Relaxed structures from a DFT study of interstitial H in amorphous Ga-Zn oxide (Ga:Zn = 1:2)

They can include metastable forms and reference structures, such as a clean host or a free molecule. Learned potentials proposed many of the starting structures, and made any amorphous part.

A periodic cell (Ga24HO84Zn48, charge -1), relaxed in HSE06:
157
Lattice="12.5606 0 0 0 12.5606 0 0 0 12.5606" pbc="T T T"
O 3.131 3.411 0.09
O 3.48 8.315 0.091
O 4.636 5.763 0.208
Zn 5.413 0.337 0.327
Zn 7.965 7.322 0.339
Zn 3.913 10.273 0.314
O 2.047 10.843 0.3
O 12.087 3.779 0.613
Zn 1.396 4.294 0.749
Ga 6.106 4.79 0.768
O 0.21 0.276 0.965
O 9.51 8.269 1.03
Ga 8.103 11.64 1.012
O 3.715 0.915 1.131
Zn 1.066 9.409 1.154
Zn 2.999 6.46 1.342
Ga 11.331 11.738 1.336
O 6.939 0.449 1.409
Zn 12.529 2.057 1.521
O 11.707 9.953 1.595
Zn 2.146 12.313 1.637
O 6.953 6.146 1.74
Ga 3.658 2.662 1.758
O 7.304 10.176 1.758
O 5.607 3.403 1.856
O 9.641 12.151 1.874
Zn 11.212 4.468 2.202
O 4.208 10.392 2.207
O 1.73 2.673 2.251
Zn 10.409 7.323 2.314
O 1.72 5.364 2.547
O 3.833 7.303 2.773
O 1.219 8.707 2.941
Ga 5.87 10.279 2.88
O 11.367 2.576 2.979
Zn 5.645 7.094 2.972
Zn 8.305 9.07 2.961
O 11.598 6.166 3.122
O 9.383 4.469 3.177
Zn 3.138 9.023 3.243
Zn 6.834 0.762 3.297
Zn 8 5.759 3.358
Zn 9.515 2.621 3.512
Zn 12.128 9.706 3.487
O 3.811 3.363 3.57
Ga 2.076 3.922 3.618
Zn 0.91 6.867 3.592
O 11.818 11.722 3.597
O 2.275 12.263 3.586
Ga 5.612 3.662 3.711
O 8.975 7.417 3.718
O 6.265 8.725 3.849
Zn 9.845 11.906 3.879
O 6.019 11.694 4.075
O 8.781 1.056 4.204
O 6.337 5.248 4.367
O 8.794 10.37 4.368
O 6.193 2.142 4.507
Zn 3.952 11.761 4.494
Ga 0.763 12.162 4.58
Zn 12.214 2.622 4.682
Zn 10.413 5.629 4.712
O 3.587 9.863 4.931
O 11.381 9.026 5.06
O 1.381 3.541 5.23
Zn 9.5 8.536 5.405
O 11.242 4.066 5.512
O 1.188 6.682 5.459
Zn 5.089 8.786 5.539
Zn 7.312 10.948 5.506
O 0.367 1.09 5.578
O 4.502 6.975 5.722
Zn 8.026 1.39 5.9
O 0.982 10.85 5.929
Zn 0.425 5.058 6.036
Ga 5.915 5.966 6.095
Zn 5.143 1.775 6.209
O 9.98 6.743 6.223
O 4.364 12.555 6.228
Zn 2.386 9.706 6.422
Ga 11.944 10.078 6.417
Zn 1.919 1.966 6.564
Zn 2.755 6.827 6.577
O 5.933 10.107 6.741
O 11.005 11.643 6.742
O 7.144 7.063 6.94
O 8.103 12.258 6.877
O 8.858 9.497 7
O 3.626 2.576 7.063
O 8.674 4.401 7.1
O 6.86 2.102 7.176
Zn 11.85 0.757 7.291
Zn 10.59 3.911 7.34
O 5.541 4.593 7.273
Ga 9.403 11.159 7.508
Ga 8.685 6.21 7.577
Zn 11.388 7.158 7.602
O 2.957 8.456 7.614
Ga 5.011 11.512 7.561
O 2.481 5.191 7.762
O 12.126 5.293 7.793
Zn 7.218 9.003 7.812
O 11.939 9.012 7.918
O 10.611 2.095 7.992
Ga 7.137 3.82 7.978
O 1.027 1.11 8.139
Ga 3.894 4.065 8.067
Zn 7.437 0.983 8.786
O 9.89 6.782 8.829
Ga 1.03 5.299 8.931
O 3.642 11.548 8.911
O 6.145 12.119 8.931
Zn 1.821 12.164 9.127
O 7.406 5.474 9.152
O 10.002 10.96 9.249
Zn 6.205 6.932 9.444
Zn 2.82 8.27 9.503
Ga 11.489 9.844 9.507
O 7.3 2.902 9.573
O 6.717 8.768 9.579
O 1.218 6.945 9.686
Ga 10.176 2.063 9.803
Zn 0.779 2.155 9.77
O 4.13 3.842 9.868
O 0.336 10.997 9.965
O 8.921 0.765 10.08
O 0.798 4.001 10.188
O 4.406 6.902 10.203
Ga 4.833 12.131 10.217
O 9.838 3.767 10.442
Zn 5.687 2.946 10.64
Ga 10.121 6.934 10.61
Ga 8.161 4.564 10.654
O 10.615 8.729 10.691
O 1.792 0.74 10.804
O 11.686 1.666 10.754
Ga 9.506 11.768 10.833
Zn 1.661 9.889 10.965
O 4.91 1.201 11.124
Zn 6.769 9.811 11.189
Zn 11.613 4.106 11.288
Zn 3.421 4.979 11.252
Zn 0.01 0.002 11.434
O 11.558 6.086 11.398
Ga 0.629 6.909 11.42
O 8.704 6.19 11.509
O 5.209 11.137 11.731
Zn 3.07 1.696 11.756
O 8.115 11.106 11.806
O 6.824 4.054 11.856
Ga 4.921 7.382 11.891
H 2.901 8.416 11.858
O 10.926 11.476 11.986
O 0.41 8.57 12.122
O 1.936 5.915 12.296
O 6.396 8.271 12.342
Zn 10.947 9.18 12.517

A periodic cell (Ga24HO84Zn48, charge -1), relaxed in r2SCAN:
157
Lattice="12.5606 0 0 0 12.5606 0 0 0 12.5606" pbc="T T T"
O 3.034 3.405 0.061
O 4.518 5.895 0.112
Zn 7.883 7.364 0.298
Zn 4.018 10.207 0.345
O 2.095 10.812 0.426
Zn 5.487 0.442 0.529
O 11.997 3.741 0.577
Ga 6.014 4.93 0.675
Zn 1.306 4.272 0.75
O 9.53 8.19 0.856
O 0.245 0.28 0.983
Ga 8.144 11.616 1.076
O 3.704 0.955 1.173
Zn 1.072 9.37 1.217
Zn 2.942 6.431 1.338
Ga 11.386 11.725 1.449
O 7.059 0.479 1.546
Zn 12.479 2.04 1.551
O 11.705 9.896 1.604
Ga 3.605 2.715 1.747
O 6.905 6.203 1.701
Zn 2.193 12.31 1.672
O 5.477 3.538 1.754
O 7.348 10.128 1.807
O 9.675 12.102 1.973
Zn 11.093 4.423 2.17
Zn 10.345 7.337 2.242
O 4.207 10.483 2.235
O 1.663 2.731 2.252
O 3.865 7.601 2.417
O 1.738 5.403 2.565
Ga 5.875 10.321 2.889
O 11.295 2.568 2.982
Zn 5.575 7.129 2.982
O 1.205 8.694 3
O 11.519 6.142 3.061
O 9.318 4.459 3.224
Zn 8.204 9.099 3.175
Zn 7.962 5.792 3.303
Zn 3.099 9.124 3.319
Zn 6.999 0.819 3.464
Zn 0.784 6.86 3.539
Zn 12.076 9.651 3.504
O 3.779 3.379 3.58
Ga 5.585 3.743 3.615
Ga 2.046 3.945 3.647
O 11.828 11.695 3.556
O 2.299 12.315 3.601
O 8.968 7.431 3.706
Zn 9.487 2.657 3.763
O 6.223 8.745 3.875
Zn 9.864 11.898 3.993
O 6.094 11.731 4.074
O 6.257 5.367 4.275
O 6.28 2.307 4.423
O 8.912 1.047 4.519
Zn 3.986 11.825 4.479
O 8.765 10.399 4.556
Ga 0.778 12.118 4.563
Zn 12.206 2.563 4.65
Zn 10.363 5.618 4.684
O 3.589 9.937 4.985
O 11.333 8.948 5.058
O 1.345 3.507 5.247
O 1.077 6.584 5.388
O 11.166 3.995 5.485
Zn 9.463 8.527 5.477
O 0.361 1.048 5.564
O 4.458 6.992 5.591
Zn 5.067 8.831 5.574
Zn 7.255 11.123 5.604
O 0.962 10.752 5.81
Zn 0.327 4.99 6.02
O 4.572 0.117 6.096
Zn 5.298 1.882 6.115
Ga 5.873 5.993 6.062
O 9.963 6.706 6.214
Zn 8.67 1.379 6.439
Zn 2.673 6.825 6.365
Ga 11.969 10.01 6.386
Zn 1.949 1.918 6.543
Zn 2.509 9.963 6.668
O 10.981 11.579 6.681
O 5.923 10.15 6.773
O 7.111 7.089 6.908
O 3.66 2.561 7
O 6.98 2.048 7.149
O 8.651 4.394 7.056
O 5.532 4.569 7.207
O 8.949 9.352 7.188
O 8.115 12.17 7.152
Zn 11.834 0.683 7.252
Zn 10.53 3.897 7.325
O 2.854 8.326 7.524
Ga 4.841 11.552 7.496
Ga 8.648 6.206 7.569
Zn 11.352 7.145 7.587
Ga 9.468 11.039 7.612
O 10.291 1.945 7.766
O 2.489 5.239 7.783
O 12.082 5.238 7.798
Zn 7.175 9.042 7.819
Ga 7.123 3.769 7.931
O 11.996 8.959 7.904
Ga 3.877 4.044 8.031
O 3.136 11.189 8.04
O 0.965 1.121 8.113
Zn 7.267 0.866 8.805
O 9.882 6.748 8.825
Ga 1.002 5.271 8.921
O 5.763 12.197 8.988
O 7.417 5.457 9.088
Zn 1.876 12.155 9.094
Zn 3.053 7.601 9.191
O 10.262 11.036 9.293
Zn 6.374 6.974 9.509
Ga 11.656 9.79 9.526
O 7.274 2.886 9.566
O 6.761 8.822 9.631
Ga 10.021 1.978 9.698
Zn 0.712 2.163 9.731
O 1.268 6.923 9.719
O 4.061 3.77 9.841
O 0.598 10.789 10.016
O 8.795 0.672 10.089
O 4.512 6.725 10.058
O 0.735 3.993 10.197
O 9.813 3.716 10.339
O 11.577 1.51 10.528
H 3.334 11.518 10.466
Ga 4.778 12.105 10.523
Zn 5.654 2.938 10.631
Ga 8.132 4.549 10.606
Ga 10.094 6.954 10.614
O 10.687 8.717 10.668
O 1.716 0.79 10.769
Ga 9.594 11.759 10.867
Zn 11.537 4.106 11.248
Zn 1.787 9.858 11.22
O 4.952 1.254 11.296
Zn 3.392 4.889 11.264
Zn 6.814 9.828 11.293
O 11.543 6.077 11.367
Ga 0.613 6.902 11.447
O 8.649 6.193 11.457
Zn 0.032 12.559 11.454
O 3.417 8.814 11.634
Ga 4.714 7.532 11.729
Zn 3.05 1.651 11.764
O 6.745 4.138 11.794
O 8.277 11.007 11.886
O 5.472 11.21 12.006
O 11.022 11.472 12.03
O 0.477 8.578 12.121
O 1.89 5.897 12.321
O 6.267 8.251 12.313
Zn 10.929 9.242 12.492

A periodic cell (Ga24HO84Zn48, charge -1), relaxed in HSE06:
157
Lattice="12.5606 0 0 0 12.5606 0 0 0 12.5606" pbc="T T T"
O 3.025 3.399 0.071
O 4.526 5.896 0.095
Zn 7.884 7.351 0.285
Zn 4.011 10.213 0.34
O 2.087 10.812 0.438
Zn 5.489 0.446 0.516
O 11.994 3.739 0.576
Ga 6.013 4.926 0.671
Zn 1.299 4.274 0.76
O 9.528 8.179 0.846
O 0.227 0.278 0.988
Ga 8.14 11.628 1.077
O 3.706 0.959 1.175
Zn 1.048 9.373 1.215
Zn 2.954 6.415 1.334
Ga 11.379 11.716 1.443
O 7.056 0.488 1.543
Zn 12.473 2.041 1.555
O 11.69 9.894 1.615
Ga 3.599 2.713 1.749
O 6.898 6.199 1.698
Zn 2.191 12.314 1.681
O 5.47 3.548 1.756
O 7.347 10.148 1.814
O 9.675 12.112 1.962
Zn 11.083 4.423 2.164
O 4.212 10.473 2.231
O 1.661 2.723 2.258
Zn 10.332 7.347 2.252
O 3.857 7.581 2.431
O 1.737 5.388 2.553
Ga 5.873 10.33 2.887
O 11.294 2.572 2.986
O 11.514 6.143 3.047
Zn 5.577 7.139 2.969
O 1.205 8.691 2.993
O 9.31 4.462 3.216
Zn 8.194 9.111 3.185
Zn 7.954 5.792 3.299
Zn 3.101 9.122 3.312
Zn 6.981 0.82 3.464
Zn 0.785 6.852 3.523
Zn 12.107 9.67 3.522
O 3.775 3.392 3.565
Ga 5.577 3.748 3.613
Ga 2.045 3.942 3.642
O 11.829 11.697 3.563
O 2.291 12.312 3.611
Zn 9.483 2.654 3.731
O 8.957 7.435 3.702
O 6.221 8.752 3.866
Zn 9.858 11.907 3.978
O 6.09 11.729 4.075
O 6.258 5.358 4.283
O 6.258 2.309 4.417
O 8.903 1.056 4.511
Zn 3.98 11.821 4.491
O 8.768 10.407 4.552
Ga 0.772 12.124 4.572
Zn 12.209 2.571 4.652
Zn 10.37 5.617 4.676
O 3.589 9.933 4.984
O 11.339 8.96 5.064
O 1.351 3.5 5.238
O 1.107 6.553 5.359
O 11.179 4.006 5.485
Zn 9.476 8.529 5.476
O 0.354 1.051 5.565
O 4.478 6.992 5.606
Zn 5.069 8.834 5.567
Zn 7.259 11.12 5.606
O 0.955 10.75 5.805
Zn 0.345 4.984 6.025
O 4.572 0.119 6.104
Zn 5.3 1.884 6.125
Ga 5.883 5.987 6.068
O 9.96 6.704 6.212
Zn 8.667 1.38 6.434
Zn 2.684 6.821 6.356
Ga 11.968 10.013 6.395
Zn 1.952 1.926 6.549
Zn 2.509 9.965 6.668
O 10.994 11.578 6.711
O 5.922 10.153 6.773
O 7.111 7.077 6.927
O 3.663 2.574 7.008
O 8.654 4.397 7.063
O 6.987 2.056 7.151
O 5.541 4.572 7.219
O 8.946 9.369 7.175
O 8.126 12.173 7.151
Zn 11.839 0.693 7.258
Zn 10.533 3.903 7.317
O 2.832 8.321 7.515
Ga 4.841 11.552 7.496
Ga 8.652 6.203 7.57
Zn 11.345 7.147 7.59
Ga 9.473 11.043 7.618
O 10.299 1.955 7.772
O 2.492 5.234 7.792
O 12.094 5.247 7.793
Zn 7.181 9.053 7.818
Ga 7.13 3.773 7.94
O 11.989 8.964 7.91
Ga 3.885 4.05 8.039
O 3.141 11.188 8.041
O 0.976 1.124 8.112
Zn 7.268 0.867 8.802
O 9.881 6.742 8.825
Ga 1.002 5.269 8.921
O 5.759 12.201 8.983
O 7.427 5.449 9.098
Zn 1.871 12.15 9.094
Zn 3.05 7.589 9.175
O 10.245 11.019 9.304
Zn 6.387 6.979 9.496
Ga 11.651 9.79 9.53
O 7.272 2.883 9.566
O 6.788 8.826 9.629
Ga 10.022 1.976 9.699
Zn 0.709 2.148 9.741
O 1.277 6.91 9.727
O 4.072 3.785 9.847
O 4.53 6.756 10.042
O 0.593 10.781 10.018
O 8.802 0.669 10.083
O 0.722 3.985 10.18
O 9.811 3.702 10.353
O 11.572 1.489 10.519
H 3.333 11.522 10.468
Ga 4.781 12.109 10.516
Zn 5.661 2.942 10.635
Ga 8.137 4.543 10.612
Ga 10.099 6.95 10.61
O 10.695 8.706 10.665
O 1.717 0.786 10.777
Ga 9.591 11.761 10.869
Zn 11.536 4.11 11.248
Zn 1.777 9.854 11.237
O 4.949 1.254 11.288
Zn 3.382 4.877 11.279
Zn 6.818 9.83 11.295
O 11.549 6.078 11.359
Ga 0.617 6.897 11.447
O 8.662 6.182 11.454
Zn 0.027 12.556 11.46
Ga 4.717 7.536 11.717
O 3.41 8.804 11.653
Zn 3.055 1.644 11.772
O 6.76 4.13 11.806
O 8.27 11.029 11.889
O 5.463 11.213 11.996
O 11.013 11.461 12.031
O 0.473 8.566 12.124
O 1.887 5.892 12.32
O 6.27 8.245 12.301
Zn 10.916 9.239 12.492

A periodic cell (Ga24HO84Zn48, charge -1), relaxed in r2SCAN:
157
Lattice="12.5606 0 0 0 12.5606 0 0 0 12.5606" pbc="T T T"
Zn 10.415 9.534 0.028
O 3.232 3.591 0.199
O 4.62 6.008 0.289
Zn 3.955 9.942 0.348
Zn 7.909 7.288 0.426
Zn 5.388 0.324 0.492
O 2.161 10.812 0.491
O 12.112 3.763 0.576
Zn 1.412 4.308 0.702
Ga 6.04 4.957 0.833
O 0.196 0.229 0.964
Zn 0.982 9.339 1.041
Ga 8.062 11.544 1.085
O 9.348 8.357 1.163
O 7.033 0.46 1.436
Zn 2.979 6.399 1.4
O 3.893 0.893 1.507
Zn 0.032 2.034 1.497
O 11.684 9.873 1.521
Ga 11.369 11.727 1.533
Zn 2.31 12.316 1.693
Ga 3.695 2.671 1.78
O 7.197 10.072 1.761
O 5.636 3.486 1.871
O 6.883 6.264 1.862
O 9.611 11.972 1.981
Zn 11.174 4.42 2.163
O 4.156 10.419 2.222
O 1.753 2.635 2.257
Zn 10.382 7.36 2.306
O 1.705 5.308 2.534
O 3.75 7.436 2.704
O 11.361 2.524 2.938
O 1.129 8.665 2.859
Ga 5.791 10.215 2.932
O 9.373 4.415 3.138
O 11.546 6.146 3.067
Zn 8.186 8.992 3.058
Zn 3.001 9.119 3.24
Zn 6.823 0.746 3.312
Zn 8.002 5.724 3.348
Zn 5.46 7.019 3.319
Zn 0.85 6.83 3.467
Zn 12.056 9.602 3.47
Zn 9.513 2.591 3.577
O 3.828 3.406 3.626
Ga 2.062 3.869 3.634
O 11.774 11.653 3.568
O 2.222 12.256 3.632
Ga 5.65 3.631 3.727
O 9.003 7.354 3.792
O 6.237 8.707 3.944
Zn 9.786 11.827 3.982
O 6.012 11.683 4.059
O 8.83 1.016 4.32
O 6.456 5.138 4.447
O 8.719 10.308 4.468
Zn 3.924 11.776 4.467
O 6.247 2.123 4.554
Ga 0.715 12.095 4.601
Zn 12.172 2.56 4.656
Zn 10.344 5.672 4.703
O 3.548 9.863 4.918
O 11.315 8.971 5.072
O 1.336 3.481 5.251
O 1.164 6.54 5.317
O 4.608 6.795 5.397
O 11.149 4.028 5.462
Zn 9.433 8.484 5.476
Zn 7.2 10.931 5.513
O 0.295 1.037 5.6
Zn 4.94 8.721 5.648
Zn 0.284 5.016 5.947
O 0.905 10.749 5.883
Zn 7.998 1.355 5.972
O 4.4 0.064 6.132
Ga 6.001 5.906 6.136
Zn 5.137 1.803 6.232
Zn 2.816 6.61 6.196
O 10 6.71 6.314
Ga 11.883 10.033 6.432
Zn 2.43 9.745 6.531
Zn 1.887 1.932 6.559
O 5.873 10.094 6.703
O 10.914 11.61 6.722
O 7.188 7.085 6.879
O 7.994 12.206 7.029
O 3.59 2.536 7.149
O 8.868 9.398 7.119
O 8.642 4.458 7.203
Zn 11.748 0.735 7.29
O 6.841 2.086 7.277
Zn 10.529 3.907 7.311
O 3.187 8.153 7.28
O 5.553 4.594 7.385
Ga 4.769 11.42 7.461
Ga 9.35 11.089 7.562
Ga 8.67 6.273 7.721
Zn 11.396 7.175 7.654
O 2.603 5.244 7.825
O 12.124 5.274 7.756
Zn 7.12 8.958 7.765
O 3.109 10.863 7.941
O 10.482 2.08 7.957
O 11.958 9.032 7.994
Ga 7.147 3.811 8.058
O 0.971 1.054 8.152
Ga 3.915 4.006 8.158
Zn 7.262 0.739 8.709
Zn 1.79 11.948 8.735
Ga 1.034 5.246 8.873
O 9.944 6.852 8.936
O 5.635 12.216 8.925
Zn 3.158 7.476 8.994
O 7.443 5.678 9.272
O 10.001 10.964 9.303
O 6.489 9.017 9.497
O 1.333 6.929 9.557
Ga 11.526 9.888 9.599
Zn 0.577 2.11 9.713
O 7.404 3.036 9.682
Ga 9.969 2.085 9.766
O 4.091 3.746 10.008
Zn 6.4 7.149 9.965
O 0.316 11.116 9.991
O 8.709 0.739 10.057
O 0.754 3.96 10.134
O 4.362 6.906 10.346
O 2.911 11.823 10.411
O 9.871 3.807 10.46
Ga 4.688 12.168 10.484
O 11.497 1.538 10.626
Ga 8.209 4.681 10.715
Ga 10.237 6.996 10.719
Zn 5.873 2.924 10.817
Ga 9.442 11.817 10.847
H 2.184 0.4 10.939
O 10.759 8.777 10.866
O 1.654 1.242 11.195
Zn 6.709 9.848 11.213
Zn 1.786 10.404 11.153
O 4.929 1.31 11.291
Zn 3.209 2.355 11.29
Zn 11.624 4.196 11.277
Zn 3.621 5.218 11.29
Ga 0.81 7.024 11.318
O 11.746 6.178 11.39
Zn 12.398 0.057 11.495
O 8.9 6.187 11.681
O 1.011 8.746 11.787
O 6.811 4.252 11.911
O 6.517 7.955 11.881
O 8.209 10.934 11.885
O 5.319 11.171 11.916
Ga 4.652 7.803 12.079
O 10.819 11.514 12.056
O 1.979 5.978 12.298

A periodic cell (Ga24HO84Zn48, charge -1), relaxed in HSE06:
157
Lattice="12.5606 0 0 0 12.5606 0 0 0 12.5606" pbc="T T T"
Zn 10.418 9.526 0.029
O 3.231 3.584 0.203
O 4.629 5.995 0.28
Zn 7.913 7.279 0.413
Zn 3.965 9.951 0.357
Zn 5.405 0.345 0.475
O 2.159 10.806 0.503
O 12.112 3.761 0.577
Zn 1.411 4.307 0.709
Ga 6.047 4.949 0.827
O 0.164 0.23 0.953
Zn 0.971 9.342 1.046
Ga 8.06 11.557 1.08
O 9.342 8.356 1.16
O 7.039 0.473 1.438
Zn 2.999 6.377 1.402
O 3.91 0.901 1.503
Zn 0.032 2.03 1.502
O 11.678 9.871 1.532
Ga 11.364 11.718 1.534
Zn 2.363 12.288 1.718
Ga 3.691 2.671 1.78
O 6.89 6.253 1.848
O 7.198 10.092 1.764
O 5.637 3.492 1.871
O 9.611 11.978 1.971
Zn 11.166 4.414 2.16
O 4.157 10.429 2.234
O 1.752 2.638 2.256
Zn 10.367 7.359 2.312
O 1.714 5.305 2.533
O 3.767 7.436 2.691
O 11.361 2.523 2.941
O 1.135 8.659 2.86
Ga 5.795 10.227 2.931
O 9.363 4.41 3.13
O 11.542 6.143 3.054
Zn 8.185 8.998 3.053
Zn 3.013 9.108 3.238
Zn 6.816 0.749 3.317
Zn 7.995 5.717 3.34
Zn 5.467 7.02 3.323
Zn 9.509 2.577 3.537
Zn 0.845 6.822 3.466
Zn 12.092 9.619 3.489
O 3.828 3.416 3.609
Ga 2.066 3.869 3.628
O 11.775 11.655 3.567
Ga 5.645 3.639 3.721
O 2.222 12.266 3.65
O 8.995 7.347 3.788
O 6.235 8.715 3.933
Zn 9.777 11.83 3.965
O 6.019 11.684 4.061
O 8.82 1.021 4.313
O 6.43 5.157 4.437
O 6.243 2.141 4.548
O 8.72 10.308 4.461
Zn 3.925 11.77 4.486
Ga 0.709 12.104 4.605
Zn 12.172 2.569 4.657
Zn 10.35 5.673 4.697
O 3.545 9.86 4.919
O 11.315 8.98 5.075
O 1.342 3.474 5.239
O 1.179 6.521 5.305
O 4.61 6.811 5.426
O 11.161 4.039 5.461
Zn 9.438 8.484 5.472
Zn 7.205 10.928 5.514
O 0.287 1.04 5.599
Zn 4.949 8.733 5.632
O 0.892 10.74 5.863
Zn 8.008 1.35 5.977
Zn 0.304 5.007 5.957
O 4.431 0.066 6.133
Ga 5.997 5.908 6.142
Zn 5.144 1.813 6.234
Zn 2.812 6.623 6.216
O 9.994 6.708 6.311
Ga 11.879 10.034 6.437
Zn 2.431 9.757 6.533
Zn 1.886 1.938 6.564
O 5.872 10.095 6.707
O 10.922 11.607 6.747
O 7.184 7.075 6.891
O 8.005 12.206 7.028
O 3.594 2.545 7.145
O 8.859 9.41 7.106
O 8.643 4.46 7.206
Zn 11.752 0.742 7.293
O 6.851 2.091 7.275
Zn 10.533 3.915 7.304
O 3.147 8.162 7.302
O 5.557 4.593 7.386
Ga 4.774 11.425 7.462
Ga 9.353 11.087 7.566
Ga 8.669 6.269 7.72
Zn 11.385 7.176 7.652
O 2.596 5.23 7.832
O 12.133 5.284 7.752
Zn 7.119 8.958 7.762
O 3.106 10.894 7.923
O 10.494 2.094 7.962
O 11.949 9.038 7.997
Ga 7.152 3.813 8.059
O 0.977 1.057 8.15
Ga 3.917 4.008 8.158
Zn 7.257 0.737 8.703
Zn 1.785 11.949 8.754
Ga 1.03 5.245 8.877
O 9.94 6.846 8.935
O 5.632 12.211 8.931
Zn 3.14 7.489 9.012
O 7.446 5.67 9.276
O 9.988 10.951 9.308
O 6.515 9.009 9.501
O 1.333 6.915 9.574
Ga 11.517 9.887 9.602
Zn 0.568 2.102 9.717
O 7.4 3.034 9.677
Ga 9.969 2.082 9.764
O 8.716 0.735 10.043
O 4.092 3.748 10.006
Zn 6.402 7.147 9.968
O 0.309 11.105 10.004
O 0.734 3.956 10.121
O 4.364 6.908 10.344
O 2.911 11.809 10.415
O 9.865 3.792 10.474
Ga 4.681 12.166 10.484
O 11.49 1.52 10.616
Ga 8.212 4.673 10.714
Ga 10.238 6.993 10.713
Zn 5.872 2.933 10.808
Ga 9.431 11.813 10.843
H 2.178 0.403 10.936
O 10.76 8.769 10.865
O 1.663 1.243 11.182
Zn 6.703 9.848 11.215
Zn 1.776 10.4 11.167
O 4.932 1.31 11.279
Zn 3.217 2.35 11.298
Zn 11.62 4.199 11.282
Zn 3.618 5.221 11.286
Ga 0.809 7.015 11.329
O 11.743 6.181 11.392
Zn 12.374 0.051 11.503
O 8.905 6.181 11.671
O 1.016 8.731 11.8
O 6.824 4.241 11.915
O 6.515 7.955 11.883
O 8.186 10.962 11.881
O 5.313 11.178 11.913
Ga 4.657 7.792 12.077
O 10.796 11.498 12.054
O 1.981 5.971 12.298

A periodic cell (Ga24O84Zn48), relaxed in r2SCAN:
156
Lattice="12.5606 0 0 0 12.5606 0 0 0 12.5606" pbc="T T T"
Zn 10.563 9.444 0.002
Zn 1.315 4.052 0.145
O 4.574 5.719 0.321
Zn 8.121 7.161 0.323
Zn 5.395 0.403 0.514
O 11.966 3.738 0.515
Zn 4.062 10.209 0.649
O 2.192 10.723 0.58
Ga 6.121 4.781 0.743
O 0.195 0.313 0.969
Ga 8.023 11.571 1.047
O 4.16 8.187 1.1
O 3.63 0.989 1.183
O 9.487 8.261 1.155
Zn 1.013 9.243 1.17
Zn 2.899 6.538 1.332
O 6.966 0.427 1.526
Zn 12.534 2.107 1.545
O 11.738 9.925 1.506
Ga 11.335 11.775 1.478
Ga 3.636 2.796 1.647
Zn 2.087 12.389 1.583
O 6.939 6.197 1.684
O 7.186 10.045 1.72
O 5.577 3.393 1.779
O 1.686 3.142 1.987
O 9.571 11.965 1.951
Zn 11.161 4.406 2.188
Zn 5.668 7.538 2.349
Zn 10.398 7.238 2.457
O 4.256 10.753 2.501
Zn 8.451 9.141 2.868
O 11.41 2.571 3.006
O 2.218 6.019 2.996
O 1.173 8.791 3.038
Ga 5.954 10.361 3.046
O 9.371 4.543 3.194
O 11.683 6.103 3.18
Ga 2.108 4.257 3.448
Zn 7.91 5.79 3.433
Zn 7.079 0.876 3.452
O 3.748 3.423 3.48
Zn 11.951 9.695 3.451
Zn 2.629 9.938 3.45
O 11.72 11.735 3.515
O 2.159 12.049 3.51
Ga 5.557 3.731 3.639
O 8.875 7.453 3.716
O 5.978 8.664 3.8
Zn 0.787 7.043 3.928
Zn 9.667 2.766 3.98
Zn 9.755 11.93 3.974
O 6.251 11.782 4.146
O 6.254 5.299 4.338
Zn 4.08 11.933 4.335
O 6.274 2.304 4.427
O 8.738 10.339 4.397
O 8.911 1.083 4.494
Ga 0.66 12.124 4.556
Zn 12.344 2.571 4.715
Zn 10.468 5.448 4.762
O 1.216 3.824 4.917
O 11.238 8.914 4.983
O 3.541 10.084 5.098
O 10.855 3.637 5.447
Zn 9.359 8.422 5.425
Zn 4.903 8.799 5.497
O 0.521 1.03 5.619
Zn 7.34 11.028 5.628
O 0.832 10.635 5.659
O 4.356 6.982 5.795
O 0.819 6.863 5.855
O 4.508 0.244 5.951
Ga 5.854 6.009 6.047
Zn 5.332 1.959 6.103
O 10.008 6.629 6.193
Zn 0.777 4.967 6.277
Zn 8.694 1.364 6.424
Ga 11.86 9.946 6.356
Zn 2.606 7.018 6.581
Zn 2.375 10.093 6.694
O 5.823 10.164 6.668
O 10.95 11.546 6.724
O 7.169 7.086 6.797
Zn 2.393 1.075 6.9
O 3.674 2.49 7.047
O 8.803 9.378 7.044
O 8.093 12.155 7.144
Zn 11.848 0.674 7.237
O 7 2.035 7.158
O 8.655 4.428 7.202
O 5.528 4.563 7.194
Zn 10.527 3.833 7.343
Ga 4.758 11.591 7.32
Zn 11.52 7.056 7.405
Ga 8.669 6.25 7.613
Ga 9.415 10.992 7.616
O 2.9 11.74 7.613
O 2.393 5.127 7.73
O 2.857 8.571 7.681
Zn 7.03 8.958 7.686
O 10.256 1.862 7.765
O 12.116 5.03 7.812
Ga 7.093 3.768 7.916
O 11.938 8.952 7.909
Ga 3.871 4.01 7.99
O 0.9 0.998 8.233
Zn 7.19 0.764 8.713
O 10.001 6.831 8.776
O 5.613 12.169 8.882
Ga 0.99 5.146 9.016
O 7.39 5.653 9.182
Zn 1.829 12.011 9.238
Zn 3.025 7.824 9.328
O 10.055 10.851 9.343
O 6.552 8.992 9.493
Ga 11.568 9.743 9.543
O 7.252 2.96 9.562
O 1.313 6.843 9.643
Ga 9.937 1.949 9.654
Zn 0.653 2.088 9.775
O 4.174 3.881 9.795
Zn 6.435 7.141 9.848
O 8.68 0.657 10.056
O 0.351 10.877 10.101
O 9.79 3.712 10.236
O 3.237 10.883 10.202
O 0.773 3.904 10.352
O 4.316 7.006 10.437
O 11.47 1.502 10.544
Ga 4.73 11.867 10.469
Zn 5.639 2.845 10.629
Ga 8.114 4.551 10.557
Ga 10.24 6.895 10.561
Ga 9.479 11.769 10.842
O 1.642 0.733 10.879
O 10.856 8.641 10.858
O 4.928 1.07 11.219
Zn 11.403 4.07 11.249
Zn 3.562 4.985 11.234
Zn 6.794 9.784 11.215
O 11.686 6.044 11.329
Zn 1.813 10.195 11.261
Ga 0.733 6.891 11.389
Zn 12.434 12.542 11.408
O 8.893 6.064 11.509
Zn 3.066 1.565 11.71
O 6.77 4.105 11.786
O 6.601 7.912 11.922
O 8.235 10.905 11.883
O 1.164 8.521 11.998
O 5.385 11.032 12.033
Ga 4.875 7.408 12.13
O 10.856 11.507 12.068
O 1.965 5.846 12.316
O 3.21 3.348 12.424
